Relaxed surfaces of BaCePd2 (Pmmn)

Miller indices refer to the conventional cell with roughly a = 4.1 Å, b = 4.6 Å, c = 11.7 Å. A slab's termination, or an adsorbate's site, needn't be the most stable one. Unless it was free, the lattice is the bulk crystal's, which may come from another functional.

A (001) slab (2 Ba, 2 Ce and 4 Pd atoms, net moment 2.3 μB), relaxed in r2SCAN:
8
Lattice="4.1374 0 0 0 4.5898 0 0 0 24.6446" pbc="T T F"
Ba 1.034 1.147 7.848
Pd 3.103 3.442 8.977
Pd 3.103 1.147 10.63
Ce 1.034 3.442 11.118
Ce 3.103 1.147 13.526
Pd 1.034 3.442 14.014
Pd 1.034 1.147 15.668
Ba 3.103 3.442 16.797

A (111) slab (8 Ba, 8 Ce and 16 Pd atoms, net moment 9.4 μB), relaxed in r2SCAN:
32
Lattice="6.1794 0 0 2.7702 12.1676 0 0 0 25.9552" pbc="T T F"
Ba 3.486 8.54 7.806
Pd 6.542 7.827 8.265
Pd 5.225 2.583 8.436
Ce 2.189 3.064 8.451
Ba 6.721 11.675 8.589
Pd 0.882 0.536 9.06
Ce 5.305 5.339 9.134
Pd 2.174 5.775 9.184
Pd 3.928 7.212 10.93
Pd 2.576 1.751 11.024
Ce 5.646 2.154 11.239
Ba 7.019 8.135 11.209
Ba 3.931 10.788 11.643
Ce 2.547 4.629 11.942
Pd 7.009 11.758 11.911
Pd 5.622 5.1 12.035
Pd 5.884 0.859 13.921
Ce 2.78 1.329 14.013
Pd 7.267 6.368 14.044
Ba 4.166 7.338 14.312
Ce 5.86 3.804 14.716
Ba 7.257 9.991 14.746
Pd 2.75 4.207 14.932
Pd 4.168 10.914 15.025
Pd 3.152 0.184 16.771
Ce 6.201 0.619 16.821
Pd 4.445 5.423 16.895
Ba 7.554 6.451 17.366
Ce 3.137 2.894 17.504
Pd 6.281 3.376 17.519
Pd 7.733 10.299 17.69
Ba 4.61 9.586 18.149

A (123) slab (12 Ba, 12 Ce and 24 Pd atoms, net moment 13.3 μB), relaxed in r2SCAN with the first 18 atoms held:
48
Lattice="9.4624 0 0 1.3917 13.2233 0 0 0 25.8837" pbc="T T F"
Pd 2.992 0.318 10.837
Pd 9.532 3.768 11.474
Ba 1.878 6.666 11.828
Pd 5.496 11.059 11.821
Ce 5.914 0.272 11.94
Ce 2.992 2.9 12.157
Pd 4.801 5.336 12.276
Ba 8.419 9.73 12.268
Pd 10.228 12.628 12.623
Pd 5.914 2.854 13.26
Ba 7.723 5.752 13.615
Pd 1.878 10.146 13.608
Ce 3.687 12.582 13.727
Ce 8.836 1.986 13.944
Pd 1.183 4.422 14.062
Ba 4.801 8.816 14.055
Pd 6.61 11.714 14.41
Pd 2.296 1.94 15.047
Ce 4.823 3.451 7.857
Ba 9.15 8.421 8.074
Pd 7.186 5.191 8.231
Ba 6.092 12.359 8.474
Ce 0.713 4.545 8.723
Pd 2.247 6.998 8.794
Pd 2.54 2.262 9.032
Pd 6.628 1.413 9.264
Ba 5.432 7.502 9.647
Pd 3.638 4.834 9.794
Pd 9.055 12.025 10.021
Ce 9.523 1.078 10.177
Pd 8.491 6.421 10.43
Ba 2.583 10.617 10.436
Ce 6.754 3.864 10.651
Ce 9.387 11.618 15.232
Ba 4.096 4.865 15.447
Pd 7.651 9.061 15.454
Ce 5.226 1.181 15.707
Pd 7.087 3.457 15.863
Pd 3.041 10.648 16.089
Ba 1.247 7.98 16.236
Pd 8.122 0.845 16.619
Pd 4.139 13.22 16.851
Pd 4.432 8.484 17.09
Ce 5.966 10.936 17.161
Ba 0.587 3.123 17.41
Pd 8.955 10.29 17.652
Ba 6.991 7.061 17.81
Ce 1.856 12.031 18.027

A (113) slab (10 Ba, 10 Ce and 20 Pd atoms, net moment 11.5 μB), relaxed in r2SCAN with the first 16 atoms held:
40
Lattice="6.1794 0 0 2.1311 14.9534 0 0 0 28.5116" pbc="T T F"
Ce 5.274 1.805 12.588
Pd 6.659 4.503 12.749
Ba 3.249 9.475 12.739
Pd 2.184 2.169 12.872
Pd 4.635 12.581 13.22
Pd 6.339 10.247 13.343
Ba 3.569 5.274 13.353
Ce 7.724 12.944 13.504
Ce 4.635 14.864 15.008
Pd 3.888 2.608 15.168
Ba 6.659 7.58 15.159
Pd 5.593 0.274 15.292
Pd 1.864 10.686 15.639
Ba 0.799 3.38 15.773
Pd 3.569 8.352 15.763
Ce 4.954 11.049 15.924
Ba 2.748 13.344 7.826
Pd 5.786 14.172 8.597
Pd 1.743 1.272 8.667
Ce 4.903 1.753 8.802
Ba 6.054 11.399 10.246
Ce 1.839 3.559 10.297
Pd 4.912 3.938 10.517
Pd 3.135 6.143 10.483
Ba 6.28 6.988 10.599
Pd 7.461 14.49 10.804
Pd 2.965 12.235 10.929
Ce 4.35 14.8 11.165
Ce 8.009 13.008 17.347
Pd 1.084 0.62 17.582
Pd 4.898 13.317 17.707
Ba 3.948 5.867 17.912
Pd 7.093 6.711 18.029
Pd 5.315 8.916 17.995
Ce 2.21 9.296 18.214
Ba 4.174 1.456 18.266
Ce 5.325 11.101 19.71
Pd 2.305 11.582 19.845
Pd 6.573 13.636 19.915
Ba 3.431 14.464 20.686

A (111) slab (8 Ba, 8 Ce and 16 Pd atoms, net moment 9.6 μB), relaxed in r2SCAN:
32
Lattice="6.1794 0 0 2.7702 12.1676 0 0 0 27.078" pbc="T T F"
Ba 6.255 2.514 7.442
Ce 1.903 5.977 8.339
Pd 5.073 5.976 8.276
Pd 3.418 3.686 8.377
Pd 6.694 7.898 9.888
Ba 3.665 8.913 9.979
Pd 5.184 2.492 10.304
Ba 6.668 11.669 10.565
Ce 2.118 2.961 10.709
Ce 5.192 5.371 10.913
Pd 0.781 0.386 11.005
Pd 2.134 5.911 11.212
Pd 3.908 7.231 13.02
Pd 2.463 1.635 13.189
Ce 5.542 2.061 13.154
Ba 6.985 8.152 13.216
Ce 2.554 4.673 13.924
Pd 5.633 5.1 13.889
Ba 3.882 10.75 13.862
Pd 6.959 11.672 14.058
Pd 5.962 0.824 15.866
Pd 7.315 6.348 16.073
Ce 2.905 1.363 16.165
Ce 5.979 3.774 16.369
Ba 4.199 7.233 16.513
Pd 2.913 4.243 16.774
Ba 7.201 9.989 17.099
Pd 4.172 11.004 17.19
Ce 6.194 0.758 18.739
Pd 4.679 3.048 18.701
Pd 3.023 0.758 18.802
Ba 1.842 4.221 19.637

A (112) slab (8 Ba, 8 Ce and 16 Pd atoms, net moment 9.3 μB), relaxed in r2SCAN with the first 16 atoms held:
32
Lattice="6.1794 0 0 -0.639 13.2809 0 0 0 25.5282" pbc="T T F"
Pd 5.274 0.884 10.624
Ba 3.249 11.024 10.718
Ce 2.184 1.293 10.838
Pd 0.16 11.892 11.171
Pd 0.479 6.136 11.633
Ce 5.274 3.455 11.966
Ba 3.569 7.005 12.086
Pd 2.184 3.864 12.18
Pd 1.864 12.743 13.348
Ba 0.479 9.601 13.442
Ce 4.954 13.152 13.562
Pd 3.569 10.47 13.895
Pd 3.888 4.714 14.357
Ce 2.503 2.033 14.691
Ba 0.799 5.583 14.811
Pd 5.593 2.442 14.904
Ba -0.09 12.603 7.861
Pd 1.717 2.283 8.159
Ce 4.887 2.764 8.259
Pd 3.622 0.243 8.475
Pd 3.126 7.381 9.118
Ba 0.088 8.239 9.053
Ce 1.826 4.813 9.393
Pd 4.897 5.208 9.554
Pd 5.331 11.399 15.974
Ce 2.222 11.793 16.136
Pd 0.922 9.226 16.41
Ba 3.96 8.368 16.475
Pd 1.065 3.083 17.053
Ce 5.98 0.561 17.269
Pd 2.97 1.043 17.37
Ba 4.138 4.004 17.667

A (131) slab (16 Ba, 16 Ce and 32 Pd atoms, net moment 17.5 μB), relaxed in r2SCAN with the first 24 atoms held:
64
Lattice="12.479 0 0 -4.1152 12.5774 0 0 0 26.9004" pbc="T T F"
Pd 5.029 11.617 11.73
Ba 8.011 5.631 11.849
Pd -0.49 11.853 11.822
Ce 2.003 5.707 11.878
Ba 0.353 0.246 12.203
Ce 6.361 0.171 12.173
Pd 4.739 6.602 12.229
Pd -0.78 6.838 12.322
Pd 7.772 2.674 13.154
Pd 2.253 2.91 13.247
Ce 0.631 9.341 13.303
Ba 6.639 9.265 13.273
Ce 4.989 3.805 13.598
Ba -1.019 3.881 13.627
Pd 3.367 10.236 13.654
Pd -2.152 10.472 13.746
Pd 6.401 6.308 14.579
Ba 9.383 0.322 14.697
Ce 3.374 0.398 14.727
Pd 0.882 6.544 14.671
Ce 3.618 7.439 15.022
Pd 6.11 1.293 15.078
Ba -2.391 7.515 15.052
Pd 0.592 1.529 15.17
Ba 1.381 1.54 7.789
Pd -0.741 8.777 7.99
Ce 6.078 1.648 8.403
Ba 6.021 10.451 8.374
Ce 1.23 10.31 8.606
Pd 7.52 4.115 8.891
Ba -0.644 5.724 8.957
Pd 2.683 7.172 9.002
Pd 2.427 4.4 9.148
Pd 3.79 0.024 9.198
Ce 5.034 5.639 9.303
Pd 3.442 11.917 9.471
Ba 9.525 1.938 10.279
Pd 6.411 8.067 10.365
Ba -2.364 9.417 10.509
Pd 0.761 8.291 10.572
Pd 0.487 3.077 10.689
Ce 3.355 2.233 10.811
Pd 6.094 3.004 10.929
Ce 3.678 9.01 10.964
Ce 1.943 4.136 15.936
Pd -0.474 10.142 15.971
Ce 2.265 10.913 16.09
Pd 5.133 10.069 16.211
Pd 4.859 4.855 16.329
Ba 7.984 3.729 16.391
Pd -0.79 5.079 16.536
Ba 8.574 11.208 16.622
Pd 2.179 1.229 17.43
Ce 0.587 7.507 17.598
Pd 5.945 0.545 17.702
Pd 3.193 8.746 17.753
Pd 2.937 5.974 17.899
Ba 6.264 7.422 17.944
Pd -1.899 9.031 18.009
Ce 4.39 2.836 18.295
Ba -0.401 2.695 18.526
Ce -0.457 11.498 18.497
Pd 6.362 4.369 18.911
Ba 4.239 11.606 19.111

A (134) slab (18 Ba, 18 Ce and 36 Pd atoms, net moment 20.4 μB), relaxed in r2SCAN with the first 26 atoms held:
72
Lattice="13.2335 0 0 2.2886 13.0979 0 0 0 27.415" pbc="T T F"
Ba 4.9 7.38 11.776
Ba 2.164 10.641 11.77
Pd 8.781 11.522 12.199
Pd 1.816 0.322 12.326
Ce 5.696 3.557 12.307
Ce 8.432 0.737 12.528
Pd 12.313 3.972 12.509
Pd 7.637 5.87 12.636
Ba 14.253 6.751 13.066
Ba 11.517 10.012 13.059
Pd 4.9 10.893 13.489
Ce 1.816 2.929 13.597
Pd 13.457 12.791 13.616
Ce 4.552 0.108 13.818
Pd 8.432 3.343 13.799
Pd 3.756 5.241 13.926
Ba 7.637 9.383 14.349
Ba 10.373 6.122 14.356
Pd 14.253 10.264 14.779
Ce 11.169 2.3 14.887
Pd 9.577 12.162 14.906
Pd 4.552 2.714 15.089
Ce 2.96 12.577 15.108
Pd 13.109 4.612 15.216
Ba 6.492 5.493 15.646
Ba 3.756 8.754 15.639
Ba 11.607 0.133 7.792
Ce 8.187 3.788 8.227
Ce 4.178 5.301 8.657
Pd 0.433 2.3 8.76
Pd 5.646 7.514 8.881
Pd 10.531 5.551 8.969
Ba 12.846 8.612 9.01
Ba 9.728 12.69 8.981
Pd 5.678 2.822 9.271
Pd 3.232 12.851 9.728
Pd 9.594 1.711 9.87
Ce 13.332 4.767 9.863
Pd 6.907 5.336 10.007
Pd 2.116 6.956 10.005
Ce 2.959 1.945 10.068
Ba 8.785 7.953 10.107
Ba 5.906 11.174 10.329
Pd 12.656 12.209 10.708
Pd 5.553 0.839 11.174
Ce 12.325 1.323 11.313
Ce 9.682 4.229 11.268
Pd 2.939 4.579 11.259
Pd 11.589 6.774 11.317
Ce 7.276 1.713 16.102
Pd 10.301 9.36 16.098
Ce 12.208 11.905 16.147
Pd 0.815 2.197 16.241
Pd 5.717 11.555 16.156
Pd 9.234 3.926 16.707
Ba 2.75 4.961 17.086
Ce 3.408 1.091 17.347
Ba 13.104 8.181 17.308
Pd 6.54 9.179 17.41
Pd 14.983 10.798 17.408
Pd 10.007 1.325 17.545
Ce 8.558 11.367 17.552
Pd 5.425 3.283 17.687
Pd 0.69 0.214 18.144
Ba 12.161 3.444 18.434
Ba 9.044 7.522 18.405
Pd 11.359 10.583 18.446
Pd 3.01 8.62 18.534
Pd 5.935 0.736 18.655
Ce 4.478 10.833 18.758
Ce 13.703 12.346 19.188
Ba 7.994 2.903 19.623

A (133) slab (16 Ba, 16 Ce and 32 Pd atoms, net moment 19.4 μB), relaxed in r2SCAN with the first 28 atoms held:
64
Lattice="12.6362 0 0 1.6672 13.1281 0 0 0 25.7442" pbc="T T F"
Ba 11.083 0.323 10.68
Pd 4.966 0.297 10.754
Pd 2.668 11.171 10.947
Pd 12.83 6.771 11.016
Ba 9.188 11.145 11.022
Ce 2.265 4.552 11.106
Ce 5.37 10.828 11.943
Ba 11.083 4.235 12.027
Pd 7.441 8.609 12.033
Pd 4.966 4.209 12.102
Pd 1.001 1.954 12.295
Ba 7.521 1.929 12.369
Pd 12.83 10.683 12.364
Ce 2.265 8.464 12.453
Ce 3.703 1.611 13.291
Pd 4.966 8.121 13.449
Ba 11.083 8.146 13.375
Pd 7.441 12.52 13.38
Pd 1.001 5.866 13.643
Pd 11.163 1.466 13.712
Ba 7.521 5.84 13.717
Ce 2.265 12.375 13.801
Ce 3.703 5.523 14.639
Pd 5.774 3.304 14.728
Ba 11.083 12.058 14.723
Pd 4.966 12.032 14.797
Pd 13.637 9.778 14.99
Ba 7.521 9.752 15.065
Ba 0.769 5.428 7.802
Ce 4.828 8.399 7.888
Pd 8.897 10.523 8.083
Ce 6.908 12.212 8.08
Ba 9.163 3.142 8.205
Pd 6.388 5.867 8.427
Pd 2.68 3.091 8.575
Pd 4.389 10.995 8.894
Ba 13.283 9.641 9.077
Pd 7.323 0.837 9.294
Ba 9.147 7.312 9.271
Ce 5.357 3.116 9.393
Pd 6.747 9.454 9.456
Pd 12.71 2.885 9.668
Pd 2.721 7.273 9.73
Ce 2.192 0.63 9.884
Pd 7.681 4.623 10.611
Ce 5.426 6.82 10.832
Ce 0.542 3.255 14.912
Pd 10.923 5.452 15.133
Ce 3.776 9.444 15.86
Pd 3.247 2.802 16.014
Pd 5.894 7.19 16.076
Pd 11.856 0.621 16.288
Ce 13.247 6.958 16.352
Ba 9.457 2.763 16.473
Pd 11.281 9.238 16.451
Ba 5.321 0.434 16.667
Pd 3.246 12.208 16.85
Pd 3.288 6.984 17.169
Pd 12.216 4.208 17.318
Ba 9.441 6.933 17.539
Ce 13.363 10.991 17.664
Pd 11.374 12.68 17.661
Ce 1.14 1.676 17.856
Ba 5.199 4.647 17.942

A (311) slab (18 Ba, 18 Ce and 36 Pd atoms, net moment 23.4 μB), relaxed in r2SCAN:
72
Lattice="12.6362 0 0 5.0015 13.4797 0 0 0 27.9877" pbc="T T F"
Ba 13.345 9.991 7.593
Pd 7.83 10.291 7.695
Pd 6.777 7.968 8.525
Ce 9.75 8.451 8.704
Ba 12.259 5.351 8.894
Pd 6.109 5.527 9.387
Ba 5.111 10.763 9.396
Ce 8.847 12.04 9.478
Pd 14.118 12.185 9.481
Pd 5.74 2.874 9.574
Ce 8.467 4.345 9.734
Pd 11.478 10.891 9.868
Pd 12.401 8.189 10.142
Ba 10.976 1.03 10.297
Ba 3.517 6.815 10.481
Pd 4.236 1.052 10.8
Ce 7.047 0.257 10.922
Pd 9.993 6.715 10.992
Pd 6.651 13.169 11.037
Ce 7.205 7.789 11.114
Pd 10.916 4.024 11.51
Ba 14.209 10.381 11.868
Ba 1.789 2.733 11.954
Pd 7.581 10.652 11.954
Ce 5.642 3.723 12.075
Pd 8.463 2.645 12.202
Ce 10.403 9.628 12.242
Pd 4.942 9.166 12.303
Ba 12.651 6.431 13.03
Pd 14.21 13.461 13.024
Ce 8.844 13.091 13.281
Pd 3.431 5.119 13.423
Pd 5.941 6.518 13.357
Ce 8.839 5.392 13.476
Pd 11.712 12.069 13.501
Ba 4.959 12.171 13.543
Ba 11.012 2.319 14.445
Pd 4.258 2.42 14.487
Ce 7.132 9.098 14.511
Pd 10.029 7.972 14.63
Pd 12.539 9.371 14.565
Ce 7.127 1.398 14.707
Pd 1.76 1.029 14.964
Ba 3.32 8.058 14.958
Ce 5.568 4.861 15.746
Pd 11.029 5.324 15.685
Pd 7.508 11.844 15.786
Ce 10.328 10.766 15.912
Pd 8.39 3.837 16.034
Ba 14.181 11.756 16.034
Ba 1.761 4.108 16.12
Pd 5.054 10.465 16.477
Ce 8.766 6.7 16.874
Pd 9.319 1.321 16.951
Pd 5.978 7.774 16.995
Ce 3.922 0.752 17.066
Pd 11.734 13.437 17.188
Ba 12.454 7.674 17.507
Ba 4.994 13.46 17.69
Pd 3.569 6.301 17.846
Pd 4.493 3.599 18.12
Ce 7.504 10.145 18.254
Pd 10.231 11.616 18.414
Pd 1.852 2.304 18.506
Ce 7.123 2.449 18.51
Ba 10.859 3.726 18.592
Pd 9.861 8.963 18.6
Ba 3.711 9.138 19.094
Ce 6.221 6.039 19.284
Pd 9.194 6.521 19.463
Pd 8.14 4.198 20.292
Ba 2.626 4.498 20.395
